Relaxed structures from a DFT study of CH3NH adsorbed on N-terminated ε-TaN(10-11)

They can include metastable forms and reference structures, such as a clean host or a free molecule. Learned potentials proposed many of the starting structures, and made any amorphous part.

A slab (CH4N49Ta48), relaxed in rev-vdW-DF2 with the first 56 atoms held:
102
Lattice="10.7408 0 0 0 10.4199 0 0 0 25" pbc="T T F"
N 3.712 1.023 6
N 9.083 3.628 6
N 3.712 6.233 6
N 9.083 8.838 6
Ta 5.541 0 6.553
Ta 0.17 2.605 6.553
Ta 5.541 5.21 6.553
Ta 0.17 7.815 6.553
Ta 2.224 0 6.961
N 7.594 0.559 6.961
Ta 7.594 2.605 6.961
N 2.224 3.164 6.961
Ta 2.224 5.21 6.961
N 7.594 5.769 6.961
Ta 7.594 7.815 6.961
N 2.224 8.374 6.961
Ta 9.648 0 7.369
Ta 4.277 2.605 7.369
Ta 9.648 5.21 7.369
Ta 4.277 7.815 7.369
N 0.735 1.023 7.922
N 6.106 3.628 7.922
N 0.735 6.233 7.922
N 6.106 8.838 7.922
N 5.292 1.023 8.447
N 10.662 3.628 8.447
N 5.292 6.233 8.447
N 10.662 8.838 8.447
Ta 7.12 0 9
Ta 1.75 2.605 9
Ta 7.12 5.21 9
Ta 1.75 7.815 9
Ta 3.803 0 9.408
N 9.174 0.559 9.408
Ta 9.174 2.605 9.408
N 3.803 3.164 9.408
Ta 3.803 5.21 9.408
N 9.174 5.769 9.408
Ta 9.174 7.815 9.408
N 3.803 8.374 9.408
Ta 0.486 0 9.816
Ta 5.857 2.605 9.816
Ta 0.486 5.21 9.816
Ta 5.857 7.815 9.816
N 2.315 1.023 10.369
N 7.685 3.628 10.369
N 2.315 6.233 10.369
N 7.685 8.838 10.369
N 6.872 1.023 10.894
N 1.501 3.628 10.894
N 6.872 6.233 10.894
N 1.501 8.838 10.894
Ta 8.7 0 11.447
Ta 3.33 2.605 11.447
Ta 8.7 5.21 11.447
Ta 3.33 7.815 11.447
N 5.383 3.16 11.841
Ta 0.012 7.81 11.843
Ta 5.394 10.396 11.848
N 0.013 0.562 11.86
Ta 0.025 2.6 11.862
Ta 5.379 5.205 11.854
N 0.014 5.769 11.858
N 5.381 8.358 11.86
Ta 2.066 0.002 12.273
Ta 7.442 2.601 12.262
Ta 2.072 5.213 12.27
Ta 7.433 7.807 12.267
N 3.909 1.011 12.785
N 9.275 3.627 12.795
N 3.887 6.242 12.798
N 9.269 8.843 12.795
N 8.413 0.998 13.336
N 3.069 3.59 13.326
N 8.405 6.205 13.341
N 3.039 8.816 13.337
Ta 10.352 0.039 13.94
Ta 5.009 2.604 13.901
Ta 10.344 5.246 13.938
Ta 4.968 7.804 13.937
N 1.647 0.622 14.342
N 7.017 3.196 14.32
Ta 6.83 5.204 14.262
N 1.595 5.843 14.269
Ta 1.475 7.833 14.255
N 6.993 8.384 14.322
Ta 6.868 10.399 14.264
Ta 1.532 2.639 14.377
Ta 3.74 0.026 14.589
Ta 9.105 2.638 14.595
Ta 9.095 7.855 14.591
Ta 3.692 5.124 14.671
N 5.386 0.976 15.153
N 10.685 3.632 15.185
N 5.337 6.154 15.163
N 10.732 8.811 15.16
N 2.572 3.991 16.093
H 1.725 4.49 16.393
H 3.994 2.666 16.941
C 3.093 3.219 17.239
H 2.344 2.497 17.613
H 3.363 3.886 18.074

A slab (CH4N49Ta48), relaxed in rev-vdW-DF2 with the first 56 atoms held:
102
Lattice="10.7408 0 0 0 10.4199 0 0 0 25" pbc="T T F"
N 3.712 1.023 6
N 9.083 3.628 6
N 3.712 6.233 6
N 9.083 8.838 6
Ta 5.541 0 6.553
Ta 0.17 2.605 6.553
Ta 5.541 5.21 6.553
Ta 0.17 7.815 6.553
Ta 2.224 0 6.961
N 7.594 0.559 6.961
Ta 7.594 2.605 6.961
N 2.224 3.164 6.961
Ta 2.224 5.21 6.961
N 7.594 5.769 6.961
Ta 7.594 7.815 6.961
N 2.224 8.374 6.961
Ta 9.648 0 7.369
Ta 4.277 2.605 7.369
Ta 9.648 5.21 7.369
Ta 4.277 7.815 7.369
N 0.735 1.023 7.922
N 6.106 3.628 7.922
N 0.735 6.233 7.922
N 6.106 8.838 7.922
N 5.292 1.023 8.447
N 10.662 3.628 8.447
N 5.292 6.233 8.447
N 10.662 8.838 8.447
Ta 7.12 0 9
Ta 1.75 2.605 9
Ta 7.12 5.21 9
Ta 1.75 7.815 9
Ta 3.803 0 9.408
N 9.174 0.559 9.408
Ta 9.174 2.605 9.408
N 3.803 3.164 9.408
Ta 3.803 5.21 9.408
N 9.174 5.769 9.408
Ta 9.174 7.815 9.408
N 3.803 8.374 9.408
Ta 0.486 0 9.816
Ta 5.857 2.605 9.816
Ta 0.486 5.21 9.816
Ta 5.857 7.815 9.816
N 2.315 1.023 10.369
N 7.685 3.628 10.369
N 2.315 6.233 10.369
N 7.685 8.838 10.369
N 6.872 1.023 10.894
N 1.501 3.628 10.894
N 6.872 6.233 10.894
N 1.501 8.838 10.894
Ta 8.7 0 11.447
Ta 3.33 2.605 11.447
Ta 8.7 5.21 11.447
Ta 3.33 7.815 11.447
Ta 0.012 2.599 11.843
Ta 5.395 5.186 11.85
N 5.383 8.372 11.838
N 0.015 0.558 11.857
N 5.38 3.149 11.86
N 0.012 5.773 11.86
Ta 0.023 7.81 11.858
Ta 5.378 10.416 11.856
Ta 2.073 0.001 12.271
Ta 7.433 2.597 12.267
Ta 2.066 5.214 12.274
Ta 7.442 7.811 12.262
N 3.886 1.034 12.799
N 9.27 3.632 12.795
N 3.909 6.222 12.785
N 9.275 8.838 12.793
N 8.407 0.996 13.338
N 3.038 3.607 13.338
N 8.413 6.206 13.337
N 3.069 8.794 13.333
Ta 10.345 0.035 13.937
Ta 4.967 2.596 13.938
Ta 10.356 5.249 13.94
Ta 5.014 7.815 13.895
N 1.6 0.627 14.275
Ta 1.477 2.619 14.255
N 6.994 3.177 14.322
Ta 6.867 5.19 14.265
N 1.648 5.838 14.345
N 7.019 8.409 14.318
Ta 6.835 10.417 14.261
Ta 1.524 7.855 14.389
Ta 9.096 2.645 14.591
Ta 3.74 5.235 14.589
Ta 9.104 7.848 14.593
Ta 3.704 10.339 14.665
N 5.341 0.947 15.166
N 10.735 3.599 15.159
N 5.38 6.194 15.155
N 10.681 8.841 15.181
N 2.645 9.087 16.1
H 3.297 8.408 16.506
H 1.232 0.076 16.82
C 1.867 9.692 17.209
H 1.207 8.954 17.692
H 2.545 10.113 17.969

A slab (CH4N49Ta48), relaxed in rev-vdW-DF2 with the first 56 atoms held:
102
Lattice="10.7408 0 0 0 10.4199 0 0 0 25" pbc="T T F"
N 3.712 1.023 6
N 9.083 3.628 6
N 3.712 6.233 6
N 9.083 8.838 6
Ta 5.541 0 6.553
Ta 0.17 2.605 6.553
Ta 5.541 5.21 6.553
Ta 0.17 7.815 6.553
Ta 2.224 0 6.961
N 7.594 0.559 6.961
Ta 7.594 2.605 6.961
N 2.224 3.164 6.961
Ta 2.224 5.21 6.961
N 7.594 5.769 6.961
Ta 7.594 7.815 6.961
N 2.224 8.374 6.961
Ta 9.648 0 7.369
Ta 4.277 2.605 7.369
Ta 9.648 5.21 7.369
Ta 4.277 7.815 7.369
N 0.735 1.023 7.922
N 6.106 3.628 7.922
N 0.735 6.233 7.922
N 6.106 8.838 7.922
N 5.292 1.023 8.447
N 10.662 3.628 8.447
N 5.292 6.233 8.447
N 10.662 8.838 8.447
Ta 7.12 0 9
Ta 1.75 2.605 9
Ta 7.12 5.21 9
Ta 1.75 7.815 9
Ta 3.803 0 9.408
N 9.174 0.559 9.408
Ta 9.174 2.605 9.408
N 3.803 3.164 9.408
Ta 3.803 5.21 9.408
N 9.174 5.769 9.408
Ta 9.174 7.815 9.408
N 3.803 8.374 9.408
Ta 0.486 0 9.816
Ta 5.857 2.605 9.816
Ta 0.486 5.21 9.816
Ta 5.857 7.815 9.816
N 2.315 1.023 10.369
N 7.685 3.628 10.369
N 2.315 6.233 10.369
N 7.685 8.838 10.369
N 6.872 1.023 10.894
N 1.501 3.628 10.894
N 6.872 6.233 10.894
N 1.501 8.838 10.894
Ta 8.7 0 11.447
Ta 3.33 2.605 11.447
Ta 8.7 5.21 11.447
Ta 3.33 7.815 11.447
Ta 0.019 2.59 11.848
Ta 5.391 10.405 11.849
N 0.012 0.549 11.852
N 5.377 3.152 11.854
Ta 5.386 5.194 11.853
N 10.739 5.763 11.86
Ta 0.019 7.801 11.856
N 5.387 8.366 11.861
Ta 2.067 0.004 12.262
Ta 7.435 2.6 12.262
Ta 2.049 5.207 12.275
Ta 7.444 7.814 12.276
N 3.906 1.02 12.792
N 9.28 3.626 12.801
N 3.896 6.234 12.8
N 9.269 8.839 12.784
N 8.413 1.002 13.315
N 3.038 3.607 13.34
N 3.053 8.827 13.317
N 8.408 6.195 13.426
Ta 4.97 2.615 13.935
Ta 10.334 5.185 13.947
Ta 4.978 7.842 13.933
Ta 10.338 10.413 13.923
Ta 6.81 5.172 14.242
Ta 1.527 7.828 14.244
Ta 6.876 0.015 14.274
N 1.636 0.577 14.316
Ta 1.498 2.58 14.27
N 6.997 3.166 14.318
N 1.614 5.806 14.332
N 6.995 8.425 14.319
Ta 3.729 0.03 14.596
Ta 9.099 2.591 14.592
Ta 3.718 5.247 14.596
Ta 9.046 7.884 14.65
N 0.041 8.791 15.128
N 5.369 0.977 15.164
N 0.003 3.533 15.171
N 5.362 6.19 15.158
N 9.697 6.261 15.889
H 8.921 5.617 16.103
H 0.651 7.015 16.916
C 10.599 6.269 17.059
H 0.318 5.278 17.203
H 10.045 6.547 17.969

A slab (CH4N49Ta48), relaxed in rev-vdW-DF2 with the first 56 atoms held:
102
Lattice="10.7408 0 0 0 10.4199 0 0 0 25" pbc="T T F"
N 3.712 1.023 6
N 9.083 3.628 6
N 3.712 6.233 6
N 9.083 8.838 6
Ta 5.541 0 6.553
Ta 0.17 2.605 6.553
Ta 5.541 5.21 6.553
Ta 0.17 7.815 6.553
Ta 2.224 0 6.961
N 7.594 0.559 6.961
Ta 7.594 2.605 6.961
N 2.224 3.164 6.961
Ta 2.224 5.21 6.961
N 7.594 5.769 6.961
Ta 7.594 7.815 6.961
N 2.224 8.374 6.961
Ta 9.648 0 7.369
Ta 4.277 2.605 7.369
Ta 9.648 5.21 7.369
Ta 4.277 7.815 7.369
N 0.735 1.023 7.922
N 6.106 3.628 7.922
N 0.735 6.233 7.922
N 6.106 8.838 7.922
N 5.292 1.023 8.447
N 10.662 3.628 8.447
N 5.292 6.233 8.447
N 10.662 8.838 8.447
Ta 7.12 0 9
Ta 1.75 2.605 9
Ta 7.12 5.21 9
Ta 1.75 7.815 9
Ta 3.803 0 9.408
N 9.174 0.559 9.408
Ta 9.174 2.605 9.408
N 3.803 3.164 9.408
Ta 3.803 5.21 9.408
N 9.174 5.769 9.408
Ta 9.174 7.815 9.408
N 3.803 8.374 9.408
Ta 0.486 0 9.816
Ta 5.857 2.605 9.816
Ta 0.486 5.21 9.816
Ta 5.857 7.815 9.816
N 2.315 1.023 10.369
N 7.685 3.628 10.369
N 2.315 6.233 10.369
N 7.685 8.838 10.369
N 6.872 1.023 10.894
N 1.501 3.628 10.894
N 6.872 6.233 10.894
N 1.501 8.838 10.894
Ta 8.7 0 11.447
Ta 3.33 2.605 11.447
Ta 8.7 5.21 11.447
Ta 3.33 7.815 11.447
N 5.383 3.16 11.841
Ta 0.011 7.81 11.843
Ta 5.394 10.396 11.848
N 0.013 0.562 11.86
Ta 0.025 2.6 11.862
Ta 5.379 5.205 11.854
N 0.014 5.769 11.858
N 5.381 8.358 11.86
Ta 2.066 0.002 12.273
Ta 7.442 2.601 12.262
Ta 2.072 5.213 12.27
Ta 7.433 7.807 12.267
N 3.909 1.011 12.785
N 9.275 3.627 12.795
N 3.887 6.242 12.798
N 9.269 8.843 12.795
N 8.413 0.998 13.336
N 3.069 3.59 13.326
N 8.405 6.205 13.341
N 3.039 8.816 13.337
Ta 10.353 0.039 13.94
Ta 5.009 2.604 13.901
Ta 10.343 5.246 13.938
Ta 4.968 7.804 13.937
N 1.647 0.622 14.342
N 7.017 3.196 14.32
Ta 6.83 5.204 14.262
N 1.594 5.843 14.269
Ta 1.475 7.833 14.255
N 6.993 8.384 14.322
Ta 6.868 10.399 14.264
Ta 1.532 2.639 14.377
Ta 3.74 0.026 14.589
Ta 9.105 2.638 14.595
Ta 9.095 7.855 14.591
Ta 3.692 5.124 14.671
N 5.385 0.975 15.153
N 10.684 3.632 15.185
N 5.338 6.154 15.163
N 10.732 8.811 15.16
N 2.57 3.992 16.092
H 1.722 4.492 16.39
H 3.977 2.651 16.943
C 3.086 3.22 17.241
H 2.328 2.511 17.622
H 3.369 3.888 18.071

A slab (CH4N49Ta48), relaxed in rev-vdW-DF2 with the first 56 atoms held:
102
Lattice="10.7408 0 0 0 10.4199 0 0 0 25" pbc="T T F"
N 3.712 1.023 6
N 9.083 3.628 6
N 3.712 6.233 6
N 9.083 8.838 6
Ta 5.541 0 6.553
Ta 0.17 2.605 6.553
Ta 5.541 5.21 6.553
Ta 0.17 7.815 6.553
Ta 2.224 0 6.961
N 7.594 0.559 6.961
Ta 7.594 2.605 6.961
N 2.224 3.164 6.961
Ta 2.224 5.21 6.961
N 7.594 5.769 6.961
Ta 7.594 7.815 6.961
N 2.224 8.374 6.961
Ta 9.648 0 7.369
Ta 4.277 2.605 7.369
Ta 9.648 5.21 7.369
Ta 4.277 7.815 7.369
N 0.735 1.023 7.922
N 6.106 3.628 7.922
N 0.735 6.233 7.922
N 6.106 8.838 7.922
N 5.292 1.023 8.447
N 10.662 3.628 8.447
N 5.292 6.233 8.447
N 10.662 8.838 8.447
Ta 7.12 0 9
Ta 1.75 2.605 9
Ta 7.12 5.21 9
Ta 1.75 7.815 9
Ta 3.803 0 9.408
N 9.174 0.559 9.408
Ta 9.174 2.605 9.408
N 3.803 3.164 9.408
Ta 3.803 5.21 9.408
N 9.174 5.769 9.408
Ta 9.174 7.815 9.408
N 3.803 8.374 9.408
Ta 0.486 0 9.816
Ta 5.857 2.605 9.816
Ta 0.486 5.21 9.816
Ta 5.857 7.815 9.816
N 2.315 1.023 10.369
N 7.685 3.628 10.369
N 2.315 6.233 10.369
N 7.685 8.838 10.369
N 6.872 1.023 10.894
N 1.501 3.628 10.894
N 6.872 6.233 10.894
N 1.501 8.838 10.894
Ta 8.7 0 11.447
Ta 3.33 2.605 11.447
Ta 8.7 5.21 11.447
Ta 3.33 7.815 11.447
Ta 0.012 2.599 11.843
Ta 5.395 5.186 11.85
N 5.383 8.371 11.838
N 0.015 0.558 11.857
N 5.38 3.149 11.86
N 0.012 5.773 11.86
Ta 0.023 7.81 11.858
Ta 5.378 10.416 11.856
Ta 2.073 0.001 12.271
Ta 7.433 2.597 12.267
Ta 2.066 5.214 12.274
Ta 7.442 7.811 12.262
N 3.886 1.034 12.799
N 9.27 3.632 12.795
N 3.909 6.222 12.785
N 9.275 8.837 12.793
N 8.407 0.996 13.338
N 3.038 3.607 13.338
N 8.413 6.205 13.337
N 3.069 8.794 13.333
Ta 10.345 0.034 13.937
Ta 4.967 2.596 13.938
Ta 10.356 5.249 13.94
Ta 5.015 7.814 13.895
N 1.6 0.627 14.276
Ta 1.477 2.618 14.255
N 6.994 3.176 14.322
Ta 6.867 5.19 14.265
N 1.648 5.838 14.345
N 7.02 8.409 14.318
Ta 6.835 10.417 14.261
Ta 1.525 7.855 14.389
Ta 9.096 2.645 14.591
Ta 3.741 5.235 14.589
Ta 9.104 7.848 14.592
Ta 3.704 10.339 14.664
N 5.341 0.947 15.166
N 10.735 3.599 15.159
N 5.38 6.193 15.155
N 10.681 8.842 15.181
N 2.644 9.086 16.099
H 3.297 8.406 16.503
H 1.232 0.074 16.818
C 1.867 9.689 17.208
H 1.208 8.951 17.689
H 2.545 10.111 17.968
